Relaxed crystal structures

CuGaSe2 (I-42d), relaxed in r2SCANh:
{"group": "I-42d", "cell": {"a": 5.605, "c": 11.081}, "sites": [["Cu", "4a", 0, 0, 0], ["Ga", "4b", 0, 0, 0.5], ["Se", "8d", 0.2491, 0.25, 0.125]]}
